Relaxed structures: Fm-3m CaO(100) on P-6m2 GaSe(0001)

8 cells of CaO(100) on 7 of GaSe(0001), with [01-1] along [1-100]; the film is strained by −2.9% and −3.9% in the plane and +2.0% along its normal. The learned potential PET-MAD placed the film on the substrate, for up to three pairs of terminations. DFT then relaxed up to 6 Å on each side of the interface, with the rest of the substrate held and the rest of the film rigid, and the same atoms of each slab alone.

The interface (64 Ca, 56 Ga, 64 O and 56 Se atoms), relaxed in r2SCAN+rVV10:
240
Lattice="0 6.5122 0 -13.1593 -3.2561 0 0 0 64" pbc="T T F"
Se -11.28 0.003 7.462
Se -7.521 0.003 7.462
Se -3.761 0.003 7.462
Se -0.001 0.003 7.462
Se -9.4 3.259 7.462
Se -5.641 3.259 7.462
Se -1.881 3.259 7.462
Ga -9.402 -1.083 8.624
Ga -5.642 -1.083 8.624
Ga -11.281 2.173 8.624
Ga -7.522 2.173 8.624
Ga -3.762 2.173 8.624
Ga -0.002 2.173 8.624
Ga -1.882 5.429 8.624
Ga -9.398 -1.086 11.064
Ga -5.639 -1.085 11.064
Ga -11.278 2.171 11.064
Ga -7.519 2.171 11.064
Ga -3.759 2.171 11.064
Ga 0.001 2.171 11.064
Ga -1.879 5.427 11.064
Se -11.279 0 12.225
Se -7.52 0 12.225
Se -3.76 0 12.225
Se 0 0 12.225
Se -9.399 3.256 12.225
Se -5.64 3.256 12.225
Se -1.88 3.256 12.225
Se -11.279 -2.171 15.492
Se -9.399 1.085 15.492
Se -5.64 1.085 15.492
Se -1.88 1.085 15.492
Se -7.52 4.341 15.492
Se -3.76 4.341 15.492
Se 0 4.341 15.492
Ga -11.279 0 16.65
Ga -7.52 0 16.65
Ga -3.76 0 16.65
Ga 0 0 16.65
Ga -9.399 3.256 16.65
Ga -5.64 3.256 16.65
Ga -1.88 3.256 16.65
Ga -11.279 0 19.082
Ga -7.52 0 19.082
Ga -3.76 0 19.082
Ga 0 0 19.082
Ga -9.399 3.256 19.082
Ga -5.64 3.256 19.082
Ga -1.88 3.256 19.082
Se -11.279 -2.171 20.241
Se -9.399 1.085 20.241
Se -5.64 1.085 20.241
Se -1.88 1.085 20.241
Se -7.52 4.341 20.241
Se -3.76 4.341 20.241
Se 0 4.341 20.241
Se -11.279 0 23.507
Se -7.52 0 23.507
Se -3.76 0 23.507
Se 0 0 23.507
Se -9.399 3.256 23.507
Se -5.64 3.256 23.507
Se -1.88 3.256 23.507
Ga -9.399 -1.085 24.665
Ga -5.64 -1.085 24.665
Ga -11.279 2.171 24.665
Ga -7.52 2.171 24.665
Ga -3.76 2.171 24.665
Ga 0 2.171 24.665
Ga -1.88 5.427 24.665
Ga -9.399 -1.085 27.096
Ga -5.64 -1.085 27.096
Ga -11.279 2.171 27.096
Ga -7.52 2.171 27.096
Ga -3.76 2.171 27.096
Ga 0 2.171 27.096
Ga -1.88 5.427 27.096
Se -11.279 0 28.253
Se -7.52 0 28.253
Se -3.76 0 28.253
Se 0 0 28.253
Se -9.399 3.256 28.253
Se -5.64 3.256 28.253
Se -1.88 3.256 28.253
Se -11.279 -2.171 31.52
Se -9.399 1.085 31.52
Se -5.64 1.085 31.52
Se -1.88 1.085 31.52
Se -7.52 4.341 31.52
Se -3.76 4.341 31.52
Se 0 4.341 31.52
Ga -11.281 0 32.677
Ga -7.521 0 32.677
Ga -3.761 0.001 32.678
Ga 0.001 0.001 32.678
Ga -9.398 3.256 32.677
Ga -5.638 3.256 32.677
Ga -1.88 3.256 32.677
Ga -11.27 -0.015 35.11
Ga -7.508 -0.012 35.112
Ga -3.754 -0.009 35.114
Ga -9.408 3.245 35.112
Ga -5.647 3.241 35.11
Ga -1.879 3.24 35.109
Ga -0.003 6.503 35.114
Se -11.279 -2.175 36.279
Se -13.158 1.075 36.255
Se -9.397 1.077 36.265
Se -5.638 1.081 36.278
Se -1.879 1.083 36.285
Se -7.52 4.334 36.266
Se -3.759 4.331 36.256
Ca -10.087 -2.158 39.478
O -11.73 -0.529 39.519
O -8.44 -0.53 39.517
O -5.149 -0.531 39.518
Ca -10.084 1.098 39.483
Ca -6.793 1.098 39.478
Ca -3.504 1.098 39.478
Ca -0.216 1.098 39.478
O -11.73 2.725 39.518
O -8.44 2.726 39.517
O -5.149 2.727 39.519
O -1.86 2.727 39.52
Ca -6.796 4.354 39.482
Ca -3.505 4.354 39.486
Ca -0.215 4.354 39.486
O -1.86 5.981 39.519
O -10.085 -2.158 41.887
Ca -11.729 -0.53 41.897
Ca -8.44 -0.53 41.896
Ca -5.15 -0.53 41.897
O -10.084 1.098 41.891
O -6.795 1.098 41.887
O -3.505 1.098 41.885
O -0.215 1.098 41.885
Ca -11.729 2.726 41.897
Ca -8.44 2.726 41.896
Ca -5.15 2.726 41.897
Ca -1.86 2.726 41.897
O -6.795 4.354 41.891
O -3.505 4.354 41.894
O -0.215 4.354 41.894
Ca -1.86 5.982 41.897
Ca -10.085 -2.158 44.326
O -11.73 -0.53 44.326
O -8.44 -0.53 44.326
O -5.15 -0.53 44.326
Ca -10.085 1.098 44.326
Ca -6.795 1.098 44.326
Ca -3.505 1.098 44.326
Ca -0.215 1.098 44.326
O -11.73 2.726 44.326
O -8.44 2.726 44.326
O -5.15 2.726 44.326
O -1.86 2.726 44.326
Ca -6.795 4.354 44.326
Ca -3.505 4.354 44.326
Ca -0.215 4.354 44.326
O -1.86 5.982 44.326
O -10.085 -2.158 46.769
Ca -11.73 -0.53 46.769
Ca -8.44 -0.53 46.769
Ca -5.15 -0.53 46.769
O -10.085 1.098 46.769
O -6.795 1.098 46.769
O -3.505 1.098 46.769
O -0.215 1.098 46.769
Ca -11.73 2.726 46.769
Ca -8.44 2.726 46.769
Ca -5.15 2.726 46.769
Ca -1.86 2.726 46.769
O -6.795 4.354 46.769
O -3.505 4.354 46.769
O -0.215 4.354 46.769
Ca -1.86 5.982 46.769
Ca -10.085 -2.158 49.213
O -11.73 -0.53 49.213
O -8.44 -0.53 49.213
O -5.15 -0.53 49.213
Ca -10.085 1.098 49.213
Ca -6.795 1.098 49.213
Ca -3.505 1.098 49.213
Ca -0.215 1.098 49.213
O -11.73 2.726 49.213
O -8.44 2.726 49.213
O -5.15 2.726 49.213
O -1.86 2.726 49.213
Ca -6.795 4.354 49.213
Ca -3.505 4.354 49.213
Ca -0.215 4.354 49.213
O -1.86 5.982 49.213
O -10.085 -2.158 51.656
Ca -11.73 -0.53 51.656
Ca -8.44 -0.53 51.656
Ca -5.15 -0.53 51.656
O -10.085 1.098 51.656
O -6.795 1.098 51.656
O -3.505 1.098 51.656
O -0.215 1.098 51.656
Ca -11.73 2.726 51.656
Ca -8.44 2.726 51.656
Ca -5.15 2.726 51.656
Ca -1.86 2.726 51.656
O -6.795 4.354 51.656
O -3.505 4.354 51.656
O -0.215 4.354 51.656
Ca -1.86 5.982 51.656
Ca -10.081 -2.157 54.09
O -11.729 -0.53 54.074
O -8.44 -0.53 54.074
O -5.15 -0.53 54.074
Ca -10.081 1.099 54.09
Ca -6.792 1.099 54.09
Ca -3.502 1.099 54.09
Ca -0.212 1.099 54.09
O -11.729 2.726 54.074
O -8.44 2.726 54.074
O -5.15 2.726 54.074
O -1.86 2.726 54.074
Ca -6.792 4.355 54.09
Ca -3.502 4.355 54.09
Ca -0.212 4.355 54.09
O -1.86 5.982 54.074
O -10.084 -2.161 56.467
Ca -11.728 -0.533 56.513
Ca -8.438 -0.533 56.513
Ca -5.149 -0.533 56.513
O -10.084 1.095 56.467
O -6.795 1.095 56.467
O -3.505 1.095 56.467
O -0.215 1.095 56.467
Ca -11.728 2.724 56.513
Ca -8.438 2.724 56.513
Ca -5.149 2.724 56.513
Ca -1.859 2.724 56.513
O -6.795 4.351 56.467
O -3.505 4.351 56.467
O -0.215 4.351 56.467
Ca -1.859 5.98 56.513

The strained slab of Fm-3m CaO(100) alone (64 Ca and 64 O atoms), relaxed in r2SCAN+rVV10:
128
Lattice="0 6.5122 0 -13.1593 -3.2561 0 0 0 30.24" pbc="T T F"
Ca -10.085 -2.157 6.613
O -11.729 -0.529 6.641
O -8.44 -0.529 6.641
O -5.15 -0.529 6.641
Ca -10.084 1.099 6.613
Ca -6.795 1.099 6.613
Ca -3.505 1.099 6.613
Ca -0.215 1.099 6.613
O -11.729 2.727 6.641
O -8.44 2.727 6.641
O -5.15 2.727 6.641
O -1.86 2.727 6.641
Ca -6.795 4.355 6.614
Ca -3.505 4.355 6.614
Ca -0.215 4.355 6.613
O -1.86 5.983 6.641
O -10.085 -2.157 9.014
Ca -11.73 -0.529 9.025
Ca -8.44 -0.529 9.025
Ca -5.15 -0.529 9.025
O -10.085 1.099 9.014
O -6.795 1.099 9.014
O -3.505 1.099 9.014
O -0.215 1.099 9.013
Ca -11.73 2.727 9.024
Ca -8.44 2.727 9.025
Ca -5.15 2.727 9.025
Ca -1.86 2.727 9.025
O -6.795 4.355 9.014
O -3.505 4.356 9.013
O -0.215 4.355 9.013
Ca -1.86 5.983 9.025
Ca -10.085 -2.156 11.453
O -11.73 -0.528 11.453
O -8.44 -0.528 11.453
O -5.15 -0.528 11.453
Ca -10.085 1.1 11.453
Ca -6.795 1.1 11.453
Ca -3.505 1.1 11.453
Ca -0.215 1.1 11.453
O -11.73 2.728 11.453
O -8.44 2.728 11.453
O -5.15 2.728 11.453
O -1.86 2.728 11.453
Ca -6.795 4.356 11.453
Ca -3.505 4.356 11.453
Ca -0.215 4.356 11.453
O -1.86 5.984 11.453
O -10.085 -2.156 13.896
Ca -11.73 -0.528 13.896
Ca -8.44 -0.528 13.896
Ca -5.15 -0.528 13.896
O -10.085 1.1 13.896
O -6.795 1.1 13.896
O -3.505 1.1 13.896
O -0.215 1.1 13.896
Ca -11.73 2.728 13.896
Ca -8.44 2.728 13.896
Ca -5.15 2.728 13.896
Ca -1.86 2.728 13.896
O -6.795 4.356 13.896
O -3.505 4.356 13.896
O -0.215 4.356 13.896
Ca -1.86 5.984 13.896
Ca -10.085 -2.156 16.339
O -11.73 -0.528 16.339
O -8.44 -0.528 16.339
O -5.15 -0.528 16.339
Ca -10.085 1.1 16.339
Ca -6.795 1.1 16.339
Ca -3.505 1.1 16.339
Ca -0.215 1.1 16.339
O -11.73 2.728 16.339
O -8.44 2.728 16.339
O -5.15 2.728 16.339
O -1.86 2.728 16.339
Ca -6.795 4.356 16.339
Ca -3.505 4.356 16.339
Ca -0.215 4.356 16.339
O -1.86 5.984 16.339
O -10.085 -2.156 18.783
Ca -11.73 -0.528 18.783
Ca -8.44 -0.528 18.783
Ca -5.15 -0.528 18.783
O -10.085 1.1 18.783
O -6.795 1.1 18.783
O -3.505 1.1 18.783
O -0.215 1.1 18.783
Ca -11.73 2.728 18.783
Ca -8.44 2.728 18.783
Ca -5.15 2.728 18.783
Ca -1.86 2.728 18.783
O -6.795 4.356 18.783
O -3.505 4.356 18.783
O -0.215 4.356 18.783
Ca -1.86 5.984 18.783
Ca -10.081 -2.155 21.216
O -11.729 -0.528 21.2
O -8.44 -0.528 21.2
O -5.15 -0.528 21.2
Ca -10.081 1.101 21.216
Ca -6.792 1.101 21.216
Ca -3.502 1.101 21.216
Ca -0.212 1.101 21.216
O -11.729 2.728 21.2
O -8.44 2.728 21.2
O -5.15 2.728 21.2
O -1.86 2.728 21.2
Ca -6.792 4.357 21.216
Ca -3.502 4.357 21.216
Ca -0.212 4.357 21.216
O -1.86 5.984 21.2
O -10.084 -2.159 23.593
Ca -11.728 -0.531 23.639
Ca -8.439 -0.53 23.639
Ca -5.149 -0.53 23.639
O -10.084 1.097 23.593
O -6.795 1.098 23.593
O -3.505 1.098 23.593
O -0.215 1.098 23.593
Ca -11.728 2.726 23.639
Ca -8.439 2.726 23.639
Ca -5.149 2.726 23.639
Ca -1.859 2.726 23.639
O -6.795 4.354 23.593
O -3.505 4.354 23.593
O -0.215 4.354 23.593
Ca -1.859 5.982 23.639

The interface (64 Ca, 56 Ga, 64 O and 56 Se atoms), relaxed in r2SCAN+rVV10:
240
Lattice="0 6.5122 0 -13.1593 -3.2561 0 0 0 64" pbc="T T F"
Se -11.281 -2.167 7.462
Se -9.401 1.089 7.462
Se -5.641 1.089 7.462
Se -1.881 1.089 7.462
Se -7.521 4.345 7.462
Se -3.761 4.345 7.462
Se -0.001 4.345 7.462
Ga -11.282 0.003 8.624
Ga -7.522 0.003 8.624
Ga -3.762 0.003 8.624
Ga -0.002 0.003 8.624
Ga -9.402 3.259 8.624
Ga -5.642 3.259 8.624
Ga -1.882 3.259 8.624
Ga -11.278 0 11.065
Ga -7.519 0 11.065
Ga -3.759 0 11.065
Ga 0.001 0 11.065
Ga -9.399 3.256 11.065
Ga -5.639 3.256 11.065
Ga -1.879 3.256 11.065
Se -11.279 -2.171 12.226
Se -9.399 1.085 12.226
Se -5.64 1.085 12.226
Se -1.88 1.085 12.226
Se -7.52 4.341 12.226
Se -3.76 4.341 12.226
Se 0 4.341 12.226
Se -11.279 0 15.492
Se -7.52 0 15.492
Se -3.76 0 15.492
Se 0 0 15.492
Se -9.399 3.256 15.492
Se -5.64 3.256 15.492
Se -1.88 3.256 15.492
Ga -9.399 -1.085 16.65
Ga -5.64 -1.085 16.65
Ga -11.279 2.171 16.65
Ga -7.52 2.171 16.65
Ga -3.76 2.171 16.65
Ga 0 2.171 16.65
Ga -1.88 5.427 16.65
Ga -9.399 -1.085 19.081
Ga -5.64 -1.085 19.081
Ga -11.279 2.171 19.081
Ga -7.52 2.171 19.081
Ga -3.76 2.171 19.081
Ga 0 2.171 19.081
Ga -1.88 5.427 19.081
Se -11.279 0 20.238
Se -7.52 0 20.238
Se -3.76 0 20.238
Se 0 0 20.238
Se -9.399 3.256 20.238
Se -5.64 3.256 20.238
Se -1.88 3.256 20.238
Se -11.279 -2.171 23.505
Se -9.399 1.085 23.505
Se -5.64 1.085 23.505
Se -1.88 1.085 23.505
Se -7.52 4.341 23.505
Se -3.76 4.341 23.505
Se 0 4.341 23.505
Ga -11.279 0 24.663
Ga -7.52 0 24.663
Ga -3.76 0 24.663
Ga 0 0 24.663
Ga -9.399 3.256 24.663
Ga -5.64 3.256 24.663
Ga -1.88 3.256 24.663
Ga -11.279 0 27.095
Ga -7.52 0 27.095
Ga -3.76 0 27.095
Ga 0 0 27.095
Ga -9.399 3.256 27.095
Ga -5.64 3.256 27.095
Ga -1.88 3.256 27.095
Se -11.279 -2.171 28.253
Se -9.399 1.085 28.253
Se -5.64 1.085 28.253
Se -1.88 1.085 28.253
Se -7.52 4.341 28.253
Se -3.76 4.341 28.253
Se 0 4.341 28.253
Se -11.279 0 31.52
Se -7.52 0 31.52
Se -3.76 0 31.52
Se 0 0 31.52
Se -9.399 3.256 31.52
Se -5.64 3.256 31.52
Se -1.88 3.256 31.52
Ga -9.401 -1.085 32.677
Ga -5.641 -1.084 32.678
Ga -11.278 2.171 32.677
Ga -7.518 2.171 32.677
Ga -3.76 2.17 32.677
Ga -0.001 2.171 32.677
Ga -1.879 5.428 32.678
Ga -13.15 -1.098 35.109
Ga -9.389 -1.095 35.112
Ga -5.635 -1.093 35.115
Ga -11.289 2.161 35.112
Ga -7.527 2.158 35.11
Ga -3.759 2.156 35.108
Ga -1.883 5.42 35.115
Se -11.278 -0.006 36.267
Se -7.519 -0.002 36.279
Se -3.759 0 36.285
Se -5.639 3.247 36.257
Se -1.879 3.247 36.257
Se -9.4 3.25 36.267
Se 0.001 6.51 36.279
O -10.327 -1.609 39.519
O -7.037 -1.61 39.52
Ca -11.971 0.019 39.485
Ca -8.68 0.019 39.481
Ca -5.391 0.019 39.481
Ca -2.104 0.019 39.481
O -10.327 1.647 39.519
O -7.037 1.648 39.52
O -3.748 1.648 39.522
O -0.458 1.648 39.52
Ca -11.974 3.275 39.481
Ca -8.683 3.275 39.485
Ca -5.393 3.275 39.489
Ca -2.102 3.275 39.489
O -3.747 4.901 39.521
O -0.458 4.902 39.52
Ca -10.327 -1.609 41.899
Ca -7.037 -1.609 41.9
O -11.972 0.019 41.894
O -8.682 0.019 41.89
O -5.392 0.019 41.888
O -2.103 0.019 41.888
Ca -10.327 1.647 41.899
Ca -7.037 1.647 41.9
Ca -3.747 1.647 41.9
Ca -0.458 1.647 41.9
O -11.972 3.275 41.89
O -8.682 3.275 41.893
O -5.393 3.275 41.897
O -2.102 3.275 41.897
Ca -3.747 4.903 41.9
Ca -0.457 4.903 41.9
O -10.327 -1.609 44.33
O -7.037 -1.609 44.33
Ca -11.972 0.019 44.33
Ca -8.682 0.019 44.33
Ca -5.392 0.019 44.33
Ca -2.103 0.019 44.33
O -10.327 1.647 44.33
O -7.037 1.647 44.33
O -3.747 1.647 44.33
O -0.458 1.647 44.33
Ca -11.972 3.275 44.33
Ca -8.682 3.275 44.33
Ca -5.392 3.275 44.33
Ca -2.103 3.275 44.33
O -3.747 4.903 44.33
O -0.458 4.903 44.33
Ca -10.327 -1.609 46.773
Ca -7.037 -1.609 46.773
O -11.972 0.019 46.773
O -8.682 0.019 46.773
O -5.392 0.019 46.773
O -2.103 0.019 46.773
Ca -10.327 1.647 46.773
Ca -7.037 1.647 46.773
Ca -3.747 1.647 46.773
Ca -0.458 1.647 46.773
O -11.972 3.275 46.773
O -8.682 3.275 46.773
O -5.392 3.275 46.773
O -2.103 3.275 46.773
Ca -3.747 4.903 46.773
Ca -0.458 4.903 46.773
O -10.327 -1.609 49.216
O -7.037 -1.609 49.216
Ca -11.972 0.019 49.216
Ca -8.682 0.019 49.216
Ca -5.392 0.019 49.216
Ca -2.103 0.019 49.216
O -10.327 1.647 49.216
O -7.037 1.647 49.216
O -3.747 1.647 49.216
O -0.458 1.647 49.216
Ca -11.972 3.275 49.216
Ca -8.682 3.275 49.216
Ca -5.392 3.275 49.216
Ca -2.103 3.275 49.216
O -3.747 4.903 49.216
O -0.458 4.903 49.216
Ca -10.327 -1.609 51.66
Ca -7.037 -1.609 51.66
O -11.972 0.019 51.66
O -8.682 0.019 51.66
O -5.392 0.019 51.66
O -2.103 0.019 51.66
Ca -10.327 1.647 51.66
Ca -7.037 1.647 51.66
Ca -3.747 1.647 51.66
Ca -0.458 1.647 51.66
O -11.972 3.275 51.66
O -8.682 3.275 51.66
O -5.392 3.275 51.66
O -2.103 3.275 51.66
Ca -3.747 4.903 51.66
Ca -0.458 4.903 51.66
O -10.327 -1.609 54.077
O -7.037 -1.609 54.077
Ca -11.969 0.02 54.093
Ca -8.679 0.02 54.093
Ca -5.389 0.02 54.093
Ca -2.099 0.02 54.093
O -10.327 1.647 54.077
O -7.037 1.647 54.077
O -3.747 1.647 54.077
O -0.457 1.647 54.077
Ca -11.969 3.276 54.093
Ca -8.679 3.276 54.093
Ca -5.389 3.276 54.093
Ca -2.099 3.276 54.093
O -3.747 4.903 54.077
O -0.457 4.903 54.077
Ca -10.326 -1.612 56.516
Ca -7.036 -1.612 56.516
O -11.972 0.016 56.471
O -8.682 0.016 56.471
O -5.392 0.016 56.471
O -2.102 0.016 56.471
Ca -10.326 1.645 56.516
Ca -7.036 1.644 56.516
Ca -3.746 1.645 56.516
Ca -0.456 1.645 56.516
O -11.972 3.272 56.471
O -8.682 3.272 56.471
O -5.392 3.272 56.471
O -2.102 3.272 56.471
Ca -3.746 4.901 56.516
Ca -0.456 4.901 56.516
